Relaxed point defects in BaCu2SnS4 (Ama2)

Each is one defect in a periodic cell, named by the atoms that it adds and removes. Nearby atoms may have rearranged, and its site needn't be the most stable one. Unless it was free, the lattice is the bulk crystal's, which may come from another functional.

S in place of one Ba atom (Ba5Cu12S25Sn6, charge -2), loosely relaxed in r2SCAN+rVV10:
48
Lattice="-10.5278 0 0 0 -10.8819 0 0 -5.4409 9.6445" pbc="T T T"
S -0.765 -8.095 1.624
S -9.781 -2.821 1.627
S -2.63 -11.588 1.707
S -7.835 -10.208 1.672
S -4.512 -8.153 1.673
S -5.984 -2.73 1.692
S -7.91 -6.776 1.82
S -2.632 -4.143 1.863
Cu -9.252 -8.632 2.528
Sn -2.581 -9.333 2.563
Cu -1.259 -2.319 2.632
Sn -7.946 -1.563 2.561
Cu -3.916 -2.322 2.728
Cu -6.578 -8.631 2.768
Ba -5.344 -5.45 3.178
Ba -10.522 -5.477 3.27
S -9.762 -8.315 4.709
S -4.473 -13.613 4.92
S -0.775 -13.612 4.859
S -6.168 -8.097 4.947
S -2.766 -6.122 4.87
S -7.897 -12.204 4.97
S -2.703 -9.668 4.959
S -7.874 -4.759 5.008
Cu -1.358 -7.864 5.514
Cu -4.054 -7.777 5.821
Cu -9.246 -14.028 5.873
Cu -6.541 -13.969 5.908
Sn -2.601 -3.925 5.946
Sn -8.182 -6.957 6.062
Ba -10.504 -10.904 6.349
Ba -5.293 -10.842 6.377
S -10.523 -5.905 7.16
S -0.585 -7.872 7.737
S -9.765 -13.59 8.054
S -5.993 -13.514 8.1
S -4.426 -8.128 8.076
S -2.518 -11.432 8.25
S -7.899 -10.171 8.229
S -2.688 -14.952 8.323
S -7.662 -6.831 8.397
Cu -1.254 -13.286 9.069
Cu -3.925 -13.104 9.092
Sn -7.94 -12.455 9.087
Sn -2.489 -9.113 9.134
Cu -6.42 -8.614 9.127
Cu -9.291 -8.391 9.054
Ba -5.223 -16.295 9.623

S in place of one Ba atom (Ba5Cu12S25Sn6, charge -4), loosely relaxed in r2SCAN+rVV10:
48
Lattice="-10.5278 0 0 0 -10.8819 0 0 -5.4409 9.6445" pbc="T T T"
S -0.142 -10.668 0.198
S -4.417 -8.226 1.545
S -6.117 -2.82 1.491
S -0.779 -7.801 1.633
S -7.787 -10.202 1.664
S -7.8 -6.739 1.707
S -2.677 -4.175 1.727
S -9.851 -2.817 1.671
S -2.76 -11.701 1.784
Sn -2.408 -9.386 2.401
Cu -9.238 -8.487 2.454
Sn -7.969 -1.587 2.489
Cu -6.48 -8.597 2.585
Cu -4.123 -2.353 2.588
Cu -1.357 -2.358 2.732
Ba -5.214 -5.475 3.149
Ba -0.044 -5.37 3.317
S -9.725 -8.186 4.731
S -4.61 -2.803 4.707
S -2.566 -9.615 4.828
S -5.989 -8.188 4.776
S -7.919 -12.226 4.884
S -7.912 -4.841 4.937
S -0.914 -2.806 4.948
S -2.641 -6.055 4.97
Cu -3.926 -7.774 5.727
Cu -1.28 -7.76 5.723
Cu -9.286 -14.013 5.806
Cu -6.597 -14.047 5.782
Sn -7.884 -7.097 5.894
Ba -5.183 -10.99 6.133
Ba -10.506 -10.935 6.219
Sn -2.846 -3.871 6.337
S -7.71 -10.265 7.946
S -0.706 -8.356 7.871
S -4.47 -8.227 7.936
S -5.983 -13.706 7.978
S -9.75 -13.442 7.976
S -2.634 -11.62 8.065
S -7.857 -6.756 8.238
S -1.76 -15.525 8.679
Cu -6.568 -8.571 8.923
Cu -1.342 -13.273 9.014
Cu -4.008 -13.133 8.988
Sn -7.839 -12.449 8.953
Sn -2.582 -9.326 8.987
Cu -9.917 -7.221 9.268
Ba -5.111 -5.506 9.504

S in place of one Ba atom (Ba5Cu12S25Sn6, charge -1, atomic moments summing to 0.8 μB), loosely relaxed in r2SCAN+rVV10:
48
Lattice="-10.5278 0 0 0 -10.8819 0 0 -5.4409 9.6445" pbc="T T T"
S -0.735 -8.064 1.611
S -5.98 -2.642 1.623
S -2.603 -11.525 1.681
S -7.864 -10.156 1.678
S -4.487 -8.107 1.652
S -7.906 -6.753 1.789
S -2.663 -4.12 1.846
S -9.708 -2.732 1.777
Sn -2.56 -9.28 2.546
Sn -7.869 -12.356 2.636
Cu -9.255 -8.593 2.607
Cu -1.285 -2.27 2.611
Cu -6.547 -8.585 2.676
Cu -3.954 -2.208 2.653
Ba -10.499 -5.418 3.148
Ba -5.386 -5.376 3.087
S -4.528 -13.544 4.831
S -9.77 -8.203 4.794
S -2.814 -5.979 4.772
S -0.778 -2.739 4.827
S -6.068 -8.124 4.861
S -7.864 -12.185 5.032
S -2.588 -9.505 4.975
S -7.915 -4.795 4.999
Cu -1.364 -7.59 5.565
Cu -3.995 -7.706 5.774
Cu -9.241 -14.009 5.859
Cu -6.554 -14.013 5.879
Sn -2.683 -3.793 5.903
Sn -7.951 -7.029 5.983
Ba -10.497 -10.935 6.31
Ba -5.235 -10.848 6.358
S -0.768 -6.638 7.471
S -9.771 -13.606 8.032
S -4.381 -8.067 8.023
S -5.991 -13.567 8.057
S -2.593 -11.519 8.181
S -7.787 -10.202 8.189
S -2.669 -14.978 8.261
S -0.438 -8.45 8.309
S -7.812 -6.749 8.336
Cu -6.402 -8.514 9.043
Cu -1.246 -13.329 9.065
Cu -3.942 -13.156 9.08
Sn -7.916 -12.492 9.056
Sn -2.644 -9.296 9.124
Cu -8.969 -8.547 9.342
Ba -5.237 -16.26 9.599

S in place of one Ba atom (Ba5Cu12S25Sn6, charge -3, atomic moments summing to 0.8 μB), loosely relaxed in r2SCAN+rVV10:
48
Lattice="-10.5278 0 0 0 -10.8819 0 0 -5.4409 9.6445" pbc="T T T"
S -0.764 -8.09 1.634
S -7.8 -10.197 1.684
S -4.503 -8.191 1.676
S -9.777 -2.719 1.724
S -6.015 -2.724 1.673
S -2.644 -11.528 1.765
S -7.885 -6.776 1.796
S -2.624 -4.126 1.839
Cu -9.243 -8.63 2.539
Sn -7.908 -1.522 2.641
Sn -2.567 -9.29 2.651
Cu -3.976 -2.262 2.702
Cu -1.298 -2.259 2.655
Cu -6.56 -8.612 2.787
Ba -5.279 -5.459 3.095
Ba -10.504 -5.454 3.23
S -9.722 -8.4 4.737
S -0.775 -13.542 4.843
S -7.73 -4.689 4.817
S -4.457 -13.613 4.896
S -2.808 -6.104 4.885
S -7.813 -12.1 5.008
S -6.151 -8.071 4.952
S -2.605 -9.496 5.062
Cu -1.154 -7.538 5.812
Cu -6.605 -13.913 5.874
Cu -4.063 -7.751 5.864
Sn -2.566 -3.898 5.93
Sn -8.19 -6.868 5.96
Cu -9.382 -3.593 6.017
Ba -5.234 -10.858 6.345
Ba -10.48 -10.941 6.42
S -10.428 -5.646 6.435
S -0.735 -8.31 8.018
S -6.011 -13.661 8.067
S -9.763 -13.586 8.08
S -4.459 -8.206 8.102
S -2.642 -11.619 8.201
S -7.794 -10.248 8.165
S -2.65 -15.099 8.294
S -7.738 -6.77 8.335
Cu -1.26 -13.41 9.09
Cu -3.964 -13.28 9.092
Sn -7.876 -12.483 9.06
Sn -2.584 -9.359 9.094
Cu -6.553 -8.603 9.123
Cu -9.489 -7.813 9.217
Ba -5.215 -5.481 9.623

S in place of one Cu atom (Ba6Cu11S25Sn6, charge +1), relaxed in r2SCAN+rVV10:
48
Lattice="-10.5278 0 0 0 -10.8819 0 0 -5.4409 9.6445" pbc="T T T"
S -7.73 -10.268 1.485
S -5.961 -2.748 1.547
S -4.408 -8.136 1.566
S -9.738 -2.674 1.578
S -2.586 -11.545 1.676
S -7.821 -6.724 1.751
S -2.59 -4.165 1.787
S -0.497 -8.369 1.989
Cu -6.553 -8.562 2.454
Sn -7.811 -1.551 2.539
Cu -3.935 -2.309 2.566
Cu -1.263 -2.301 2.586
Sn -2.698 -9.368 2.699
Ba -5.25 -5.424 3.047
Ba -10.433 -5.37 3.066
S -9.725 -9.114 3.43
S -6.067 -8.193 4.694
S -4.498 -13.561 4.767
S -0.735 -2.718 4.781
S -7.915 -12.161 4.925
S -2.662 -6.082 4.854
S -7.854 -4.701 4.876
S -2.688 -9.584 5.066
S -9.989 -7.907 5.137
Cu -9.22 -13.968 5.82
Cu -6.54 -13.95 5.812
Cu -4.091 -7.708 5.759
Sn -7.756 -6.92 5.819
Sn -2.64 -3.831 5.77
Cu -1.561 -7.698 6.031
Ba -5.325 -10.878 6.297
Ba -0.021 -10.861 6.305
S -9.731 -13.618 8.035
S -5.99 -13.58 8.006
S -4.541 -8.176 7.973
S -2.714 -11.493 8.081
S -7.925 -10.202 8.073
S -0.786 -8.159 8.108
S -2.584 -15.06 8.158
S -7.885 -6.757 8.178
Cu -1.31 -13.154 8.508
Cu -3.909 -13.232 9.01
Sn -7.853 -12.431 9.05
Cu -6.565 -8.583 9.022
Sn -2.681 -9.269 9.072
Cu -9.217 -8.575 9.056
Ba -5.2 -5.468 9.457
Ba -10.479 -5.442 9.503

S in place of one Sn atom (Ba6Cu12S25Sn5, charge +2), loosely relaxed in r2SCAN+rVV10:
48
Lattice="-10.5278 0 0 0 -10.8819 0 0 -5.4409 9.6445" pbc="T T T"
S -9.769 -2.713 1.508
S -6.013 -2.704 1.512
S -4.534 -8.183 1.632
S -0.732 -8.174 1.604
S -2.636 -11.53 1.704
S -7.887 -10.217 1.773
S -7.895 -6.779 1.788
S -2.628 -4.113 1.766
Sn -2.63 -9.286 2.62
Cu -3.978 -2.309 2.588
Cu -1.272 -2.29 2.578
Sn -7.892 -1.628 2.588
Cu -9.259 -8.524 2.714
Cu -6.548 -8.52 2.754
Ba -5.26 -5.412 3.043
Ba -0.009 -5.418 3.067
S -9.736 -8.088 4.837
S -4.524 -2.744 4.786
S -0.736 -2.746 4.779
S -6.098 -8.029 4.896
S -2.645 -6.077 4.885
S -7.899 -12.382 4.993
S -2.66 -9.515 5.009
S -7.887 -4.904 5.123
Cu -1.262 -7.735 5.721
Cu -4.004 -7.718 5.767
Sn -2.631 -3.83 5.83
Cu -9.248 -14.101 5.861
Cu -6.55 -14.1 5.866
S -7.868 -6.949 5.875
Ba -10.525 -10.899 6.3
Ba -5.281 -10.899 6.303
S -7.87 -6.888 7.937
S -9.783 -13.608 8.034
S -5.994 -13.594 8.033
S -4.496 -8.165 7.994
S -0.758 -8.158 7.964
S -2.634 -11.539 8.129
S -7.899 -10.266 8.095
S -2.635 -15.012 8.21
Cu -1.293 -13.177 9.039
Sn -2.618 -9.281 9.033
Cu -9.247 -8.587 8.953
Cu -6.55 -8.594 8.964
Cu -3.952 -13.197 9.068
Sn -7.89 -12.495 9.054
Ba -5.244 -5.451 9.517
Ba -0.02 -5.454 9.515

S in place of one Sn atom (Ba6Cu12S25Sn5, charge +1, atomic moments summing to 0.8 μB), loosely relaxed in r2SCAN+rVV10:
48
Lattice="-10.5278 0 0 0 -10.8819 0 0 -5.4409 9.6445" pbc="T T T"
S -9.765 -2.74 1.532
S -5.994 -2.713 1.549
S -4.534 -8.182 1.624
S -0.775 -8.155 1.551
S -2.613 -11.551 1.712
S -7.865 -10.244 1.706
S -7.898 -6.783 1.786
S -2.619 -4.157 1.758
Sn -2.627 -9.299 2.612
Cu -9.282 -8.611 2.585
Cu -3.949 -2.341 2.593
Cu -1.267 -2.341 2.577
Sn -7.89 -1.636 2.583
Cu -6.561 -8.554 2.728
Ba -10.501 -5.471 3.122
Ba -5.281 -5.432 3.085
S -9.858 -8.232 4.68
S -0.726 -2.764 4.785
S -4.52 -2.733 4.797
S -6.071 -8.041 4.857
S -2.647 -6.083 4.885
S -7.896 -12.369 4.979
S -2.681 -9.58 4.991
S -7.871 -4.945 5.225
Cu -4.003 -7.755 5.724
Cu -1.285 -7.782 5.674
Sn -2.632 -3.834 5.825
Cu -9.246 -14.103 5.878
Cu -6.537 -14.093 5.875
S -7.897 -6.895 6.052
Ba -10.511 -10.883 6.276
Ba -5.314 -10.867 6.294
S -0.748 -8.137 7.936
S -9.779 -13.578 8.043
S -6.005 -13.566 8.048
S -4.487 -8.146 7.981
S -2.645 -11.504 8.099
S -7.893 -10.199 8.099
S -7.831 -6.734 8.132
S -2.635 -15.001 8.202
Cu -1.314 -13.148 9.005
Sn -2.605 -9.254 9.026
Cu -6.533 -8.551 9
Cu -9.228 -8.515 8.973
Cu -3.954 -13.164 9.054
Sn -7.894 -12.435 9.054
Ba -5.198 -5.439 9.537
Ba -0.039 -5.443 9.523

Ba in place of one S atom (Ba7Cu12S23Sn6, charge +2), loosely relaxed in r2SCAN+rVV10:
48
Lattice="-10.5278 0 0 0 -10.8819 0 0 -5.4409 9.6445" pbc="T T T"
S -4.547 -8.039 1.544
S -0.718 -8.042 1.538
S -7.899 -10.063 1.614
Ba -7.871 -5.089 1.557
S -9.764 -2.674 1.59
S -6.024 -2.664 1.584
S -2.635 -11.453 1.68
S -2.631 -4.065 1.773
Sn -7.893 -12.314 2.606
Sn -2.632 -9.195 2.593
Cu -3.966 -2.248 2.556
Cu -1.305 -2.241 2.553
Cu -9.391 -8.769 2.667
Cu -6.415 -8.764 2.664
Ba -4.864 -5.479 3.428
Ba -0.399 -5.483 3.428
S -0.772 -13.519 4.745
S -7.894 -4.842 4.733
S -4.486 -13.519 4.756
S -9.793 -8.167 4.785
S -5.987 -8.158 4.78
S -7.895 -12.189 4.965
S -2.631 -9.558 4.979
S -2.627 -6.061 5.27
Cu -9.234 -3.186 5.645
Cu -6.554 -3.193 5.654
Sn -7.89 -7.066 5.8
Cu -3.978 -7.844 5.871
Cu -1.281 -7.846 5.867
Sn -2.624 -3.658 5.925
Ba -10.466 -10.909 6.41
Ba -5.324 -10.909 6.407
S -9.788 -13.769 7.818
S -6.012 -13.757 7.83
S -0.752 -8.183 8.046
S -2.631 -11.574 8.132
S -4.508 -8.182 8.05
S -7.891 -10.31 8.24
S -7.901 -6.709 8.157
S -2.637 -14.957 8.272
Cu -4.071 -13.175 8.961
Cu -1.195 -13.176 8.958
Sn -2.63 -9.331 9.028
Cu -9.217 -8.531 8.969
Cu -6.575 -8.527 8.963
Sn -7.908 -13.043 9.184
Ba -5.207 -5.441 9.452
Ba -0.064 -5.443 9.455

Ba in place of one S atom (Ba7Cu12S23Sn6, charge +4), loosely relaxed in r2SCAN+rVV10:
48
Lattice="-10.5278 0 0 0 -10.8819 0 0 -5.4409 9.6445" pbc="T T T"
S -4.572 -8.33 1.481
S -0.762 -8.26 1.494
S -9.698 -2.49 1.547
S -6.078 -2.488 1.531
S -2.628 -11.517 1.613
S -7.913 -6.608 1.737
S -2.624 -3.941 1.729
Ba -7.836 -10.627 2.388
Cu -4.076 -2.131 2.5
Cu -1.18 -2.128 2.495
Sn -2.649 -9.319 2.621
Cu -9.409 -7.994 2.614
Cu -6.419 -7.956 2.637
Ba -4.978 -5.364 2.994
Ba -0.268 -5.352 3.038
Sn -7.884 -3.099 3.107
S -4.539 -2.697 4.706
S -0.739 -2.668 4.706
S -9.773 -8.22 4.775
S -6.03 -8.218 4.784
S -7.897 -12.274 4.902
S -2.633 -9.569 4.983
S -2.635 -6.087 4.951
S -7.915 -4.786 5.118
Sn -2.63 -3.759 5.71
Cu -3.98 -7.769 5.754
Cu -1.291 -7.752 5.773
Cu -9.335 -13.996 5.899
Cu -6.481 -14.009 5.896
Sn -7.905 -7.174 5.889
Ba -5.202 -10.934 6.321
Ba -0.058 -10.915 6.33
S -4.539 -8.25 7.94
S -0.722 -8.212 7.948
S -7.893 -10.112 8.022
S -2.619 -14.807 8.081
S -9.767 -13.559 8.064
S -6.02 -13.561 8.058
S -2.631 -11.491 8.162
S -7.894 -6.709 8.258
Cu -4.001 -13.068 9.012
Cu -1.261 -13.065 9.004
Sn -7.891 -12.349 8.952
Sn -2.621 -9.236 9.002
Cu -9.237 -8.568 9.092
Cu -6.55 -8.566 9.079
Ba -4.984 -5.479 9.089
Ba -0.254 -5.456 9.155

Ba in place of one S atom (Ba7Cu12S23Sn6, charge -2), loosely relaxed in r2SCAN+rVV10:
48
Lattice="-10.5278 0 0 0 -10.8819 0 0 -5.4409 9.6445" pbc="T T T"
S -0.137 -6.72 0.988
Ba -8.107 -5.16 1.419
S -5.859 -3.266 1.494
S -8.307 -9.558 1.684
S -4.405 -8.218 1.68
S -9.552 -2.519 1.679
S -2.633 -11.587 1.759
S -2.494 -4.137 1.828
Cu -10.109 -8.383 2.446
Sn -7.429 -12.118 2.521
Cu -3.989 -2.399 2.467
Cu -1.15 -2.263 2.538
Cu -6.407 -8.77 2.569
Sn -2.179 -9.261 2.651
Ba -4.905 -5.569 3.317
Ba -0.373 -5.418 3.629
S -7.877 -4.892 4.657
S -4.512 -2.679 4.701
S -0.82 -13.493 4.799
S -9.932 -8.196 4.771
S -6.069 -8.214 4.766
S -7.962 -12.193 4.949
S -2.713 -9.673 5.049
S -2.726 -6.073 5.358
Cu -9.181 -3.179 5.581
Cu -6.578 -3.192 5.595
Cu -4.038 -7.944 5.834
Sn -7.981 -7.09 5.794
Cu -1.38 -7.908 5.932
Sn -2.69 -3.649 6.021
Ba -5.447 -10.979 6.434
Ba -10.461 -10.962 6.523
S -9.772 -13.955 7.753
S -5.96 -13.984 7.815
S -4.487 -8.16 8.038
S -2.792 -11.608 8.1
S -7.951 -10.168 8.103
S -0.786 -8.209 8.122
S -7.866 -6.637 8.166
S -2.553 -14.984 8.413
Cu -1.231 -13.16 8.964
Cu -6.537 -8.591 8.95
Cu -9.185 -8.416 9.026
Cu -4.102 -13.269 9.082
Sn -2.666 -9.393 9.087
Sn -7.908 -13.237 9.205
Ba -5.164 -5.533 9.638
Ba -0.014 -5.464 9.587

Ba in place of one S atom (Ba7Cu12S23Sn6, charge -4), loosely relaxed in r2SCAN+rVV10:
48
Lattice="-10.5278 0 0 0 -10.8819 0 0 -5.4409 9.6445" pbc="T T T"
Ba -5.099 -0.045 0.015
S -0.119 -6.629 0.912
Ba -8.059 -5.192 1.431
S -5.845 -3.291 1.534
S -4.469 -8.128 1.614
S -8.332 -9.444 1.672
S -9.586 -2.602 1.725
S -2.611 -11.633 1.757
S -2.51 -4.209 1.848
Cu -10.245 -8.369 2.321
Sn -7.457 -12.094 2.394
Cu -3.978 -2.423 2.491
Sn -2.235 -9.237 2.601
Cu -6.434 -8.713 2.599
Cu -1.166 -2.335 2.56
Ba -4.968 -5.59 3.433
Ba -0.322 -5.466 3.648
S -10.069 -8.319 4.573
S -7.886 -4.947 4.671
S -4.509 -2.676 4.716
S -0.819 -13.513 4.81
S -6.049 -8.236 4.777
S -7.965 -12.18 4.89
S -2.742 -9.759 4.995
S -2.709 -6.081 5.378
Cu -9.16 -3.208 5.537
Cu -6.611 -3.199 5.547
Cu -4.004 -7.991 5.801
Cu -1.374 -7.959 5.867
Sn -2.684 -3.66 6.028
Sn -8.1 -7.253 6.091
Ba -5.489 -10.942 6.387
Ba -10.41 -10.932 6.454
S -9.755 -13.971 7.719
S -5.934 -13.981 7.77
S -2.774 -11.568 8.033
S -4.456 -8.155 8.034
S -7.936 -10.115 8.089
S -0.758 -8.198 8.076
S -2.518 -14.953 8.427
S -7.762 -6.487 8.79
Cu -1.186 -13.115 8.898
Cu -4.087 -13.204 9.032
Cu -6.526 -8.519 8.963
Cu -9.166 -8.365 9.033
Sn -2.631 -9.38 9.098
Sn -7.888 -13.266 9.179
Ba -10.511 -5.462 9.619

Ba in place of one S atom (Ba7Cu12S23Sn6, charge +1, atomic moments summing to 0.7 μB), loosely relaxed in r2SCAN+rVV10:
48
Lattice="-10.5278 0 0 0 -10.8819 0 0 -5.4409 9.6445" pbc="T T T"
S -7.883 -9.761 1.492
S -0.745 -8.019 1.538
Ba -7.858 -5.134 1.483
S -4.507 -8.008 1.551
S -9.813 -2.845 1.577
S -6 -2.78 1.587
S -2.634 -11.462 1.703
S -2.645 -4.106 1.769
Cu -3.978 -2.265 2.547
Cu -1.306 -2.274 2.534
Sn -7.926 -12.267 2.565
Sn -2.627 -9.192 2.612
Cu -9.411 -8.679 2.679
Cu -6.373 -8.672 2.684
Ba -4.892 -5.456 3.431
Ba -0.376 -5.462 3.418
S -0.785 -13.51 4.742
S -7.893 -4.846 4.714
S -4.474 -13.511 4.762
S -9.791 -8.161 4.805
S -5.98 -8.148 4.809
S -7.895 -12.204 5.017
S -2.629 -9.578 4.989
S -2.622 -6.059 5.239
Cu -9.236 -3.178 5.623
Cu -6.554 -3.182 5.638
Sn -7.89 -7.047 5.827
Cu -3.96 -7.842 5.871
Cu -1.286 -7.845 5.858
Sn -2.621 -3.669 5.938
Ba -10.431 -10.918 6.436
Ba -5.357 -10.915 6.432
S -9.817 -13.845 7.812
S -5.993 -13.813 7.834
S -4.489 -8.16 8.045
S -0.769 -8.165 8.033
S -2.629 -11.58 8.121
S -7.887 -10.218 8.166
S -7.899 -6.673 8.184
S -2.638 -15.013 8.283
Cu -1.212 -13.208 8.949
Cu -4.054 -13.203 8.955
Sn -2.629 -9.333 9.03
Cu -9.243 -8.532 8.975
Cu -6.549 -8.517 8.976
Sn -7.922 -13.128 9.181
Ba -5.23 -5.459 9.529
Ba -0.041 -5.471 9.537

Ba in place of one S atom (Ba7Cu12S23Sn6, charge +3, atomic moments summing to 0.8 μB), relaxed in r2SCAN+rVV10:
48
Lattice="-10.5278 0 0 0 -10.8819 0 0 -5.4409 9.6445" pbc="T T T"
S -4.52 -8.275 1.468
S -0.775 -8.229 1.485
S -9.753 -2.278 1.543
S -6.021 -2.254 1.515
S -2.625 -11.48 1.568
S -2.623 -3.98 1.722
S -7.895 -6.744 1.759
Ba -7.89 -10.625 2.437
Cu -4.006 -2.14 2.518
Cu -1.256 -2.134 2.52
Sn -2.638 -9.313 2.611
Cu -9.459 -8.02 2.646
Cu -6.338 -8.016 2.662
Sn -7.872 -3.154 2.942
Ba -5.058 -5.32 3.009
Ba -0.178 -5.302 3.048
S -4.538 -2.699 4.711
S -0.742 -2.668 4.716
S -9.766 -8.246 4.804
S -6.028 -8.23 4.816
S -7.9 -12.328 4.865
S -2.623 -6.096 4.909
S -2.637 -9.603 4.971
S -7.933 -4.859 5.2
Cu -3.96 -7.777 5.748
Sn -2.631 -3.777 5.697
Cu -1.3 -7.782 5.76
Cu -9.309 -14.021 5.879
Cu -6.517 -14.042 5.854
Sn -7.905 -7.168 5.932
Ba -5.247 -10.939 6.313
Ba -0.019 -10.926 6.335
S -4.537 -8.247 7.932
S -0.725 -8.226 7.939
S -6.022 -13.567 8.026
S -2.626 -14.815 8.068
S -9.769 -13.562 8.05
S -2.633 -11.489 8.125
S -7.896 -10.112 8.134
S -7.897 -6.733 8.302
Cu -4.003 -13.068 8.976
Cu -1.266 -13.062 8.986
Sn -7.888 -12.385 8.97
Sn -2.628 -9.239 8.994
Cu -9.249 -8.534 9.141
Cu -6.543 -8.53 9.123
Ba -5.007 -5.467 9.088
Ba -0.248 -5.456 9.125

Ba in place of one S atom (Ba7Cu12S23Sn6, charge -1, atomic moments summing to 0.8 μB), loosely relaxed in r2SCAN+rVV10:
48
Lattice="-10.5278 0 0 0 -10.8819 0 0 -5.4409 9.6445" pbc="T T T"
Ba -5.222 -10.903 0.044
S -0.042 -6.793 0.958
Ba -8.009 -5.265 1.442
S -8.048 -9.405 1.519
S -6.014 -2.948 1.63
S -9.735 -2.779 1.643
S -2.643 -11.549 1.741
S -4.314 -8.106 1.691
S -2.631 -4.158 1.794
Cu -9.918 -8.4 2.44
Sn -7.822 -12.194 2.504
Cu -4 -2.333 2.512
Cu -1.27 -2.308 2.514
Cu -6.279 -8.655 2.626
Sn -2.133 -9.236 2.655
Ba -4.92 -5.524 3.4
Ba -0.4 -5.427 3.556
S -9.898 -8.219 4.749
S -7.882 -4.908 4.676
S -4.486 -2.68 4.746
S -0.839 -13.496 4.762
S -6.033 -8.198 4.817
S -7.92 -12.266 4.973
S -2.71 -9.675 5.039
S -2.706 -6.072 5.365
Cu -9.226 -3.217 5.546
Cu -6.55 -3.259 5.639
Sn -7.974 -7.103 5.808
Cu -4.001 -7.932 5.882
Cu -1.367 -7.933 5.88
Sn -2.657 -3.658 6.036
Ba -5.409 -10.972 6.424
Ba -10.447 -10.969 6.502
S -9.82 -14.02 7.703
S -5.929 -13.947 7.832
S -2.742 -11.603 8.086
S -7.904 -10.197 8.144
S -4.504 -8.154 8.09
S -0.786 -8.197 8.075
S -7.9 -6.696 8.192
S -2.569 -14.982 8.425
Cu -1.202 -13.175 8.939
Cu -6.555 -8.559 9.031
Cu -9.239 -8.522 9.014
Sn -7.96 -13.192 9.054
Cu -4.078 -13.207 9.093
Sn -2.652 -9.382 9.053
Ba -0.027 -5.502 9.594

Ba in place of one S atom (Ba7Cu12S23Sn6, charge -3, atomic moments summing to 0.7 μB), loosely relaxed in r2SCAN+rVV10:
48
Lattice="-10.5278 0 0 0 -10.8819 0 0 -5.4409 9.6445" pbc="T T T"
Ba -5.128 -0.06 0
S -0.131 -6.639 0.918
Ba -8.092 -5.218 1.442
S -5.854 -3.284 1.535
S -4.456 -8.167 1.643
S -8.344 -9.476 1.682
S -9.582 -2.57 1.697
S -2.638 -11.604 1.765
S -2.509 -4.167 1.84
Cu -10.246 -8.367 2.334
Sn -7.455 -12.113 2.45
Cu -3.988 -2.41 2.492
Sn -2.232 -9.245 2.63
Cu -6.441 -8.719 2.602
Cu -1.165 -2.279 2.553
Ba -4.912 -5.595 3.41
Ba -0.355 -5.449 3.648
S -10.032 -8.29 4.607
S -7.87 -4.952 4.695
S -4.498 -2.682 4.725
S -0.809 -13.505 4.802
S -6.048 -8.221 4.789
S -7.947 -12.202 4.9
S -2.747 -9.73 5.02
S -2.706 -6.082 5.385
Cu -9.162 -3.212 5.543
Cu -6.578 -3.228 5.576
Cu -4.012 -7.963 5.844
Cu -1.368 -7.954 5.878
Sn -8.062 -7.212 5.977
Sn -2.673 -3.661 6.024
Ba -5.465 -10.957 6.416
Ba -10.418 -10.933 6.467
S -9.748 -13.962 7.725
S -5.945 -13.969 7.796
S -2.773 -11.579 8.053
S -7.932 -10.121 8.084
S -4.459 -8.171 8.061
S -0.757 -8.205 8.079
S -2.545 -14.954 8.415
S -7.782 -6.534 8.478
Cu -1.184 -13.12 8.894
Cu -4.097 -13.211 9.05
Cu -6.533 -8.526 8.985
Cu -9.173 -8.387 9.03
Sn -2.621 -9.388 9.092
Sn -7.895 -13.244 9.204
Ba -0.008 -5.473 9.602

Ba in place of one Cu atom (Ba7Cu11S24Sn6, charge +1), loosely relaxed in r2SCAN+rVV10:
48
Lattice="-10.5278 0 0 0 -10.8819 0 0 -5.4409 9.6445" pbc="T T T"
S -0.781 -8.154 1.543
S -4.644 -8.11 1.518
S -5.839 -2.799 1.46
S -7.75 -10.302 1.575
S -9.709 -2.628 1.597
S -2.515 -11.461 1.681
S -7.853 -6.734 1.789
S -2.587 -4.179 1.825
Sn -2.772 -9.133 2.519
Cu -3.884 -2.24 2.534
Sn -7.648 -1.682 2.507
Cu -6.701 -8.577 2.607
Cu -1.292 -2.413 2.598
Ba -10.441 -5.497 3.085
Ba -5.259 -5.431 3.124
Ba -10.228 -10.456 3.311
S -4.508 -13.517 4.729
S -0.724 -13.445 4.81
S -6 -8.139 4.762
S -7.882 -12.116 4.893
S -2.554 -9.531 4.914
S -2.592 -6.009 4.906
S -7.885 -4.715 4.908
S -9.792 -8.034 5.013
Cu -3.943 -7.696 5.736
Cu -6.533 -13.966 5.785
Cu -9.197 -13.899 5.824
Sn -7.823 -6.968 5.842
Sn -2.631 -3.729 5.777
Cu -1.336 -7.665 5.909
Ba -5.239 -10.84 6.293
Ba -0.033 -10.822 6.789
S -4.472 -8.128 7.937
S -6.012 -13.575 7.967
S -9.74 -13.517 8.021
S -2.625 -14.93 8.148
S -7.855 -10.19 8.134
S -0.777 -8.131 8.106
S -2.687 -11.479 8.191
S -7.822 -6.709 8.21
Cu -6.494 -8.555 8.947
Cu -4.012 -13.147 8.998
Cu -1.31 -13.144 9.023
Sn -7.829 -12.444 9.09
Sn -2.676 -9.229 9.112
Cu -9.183 -8.511 9.057
Ba -10.496 -5.382 9.219
Ba -5.183 -5.426 9.444
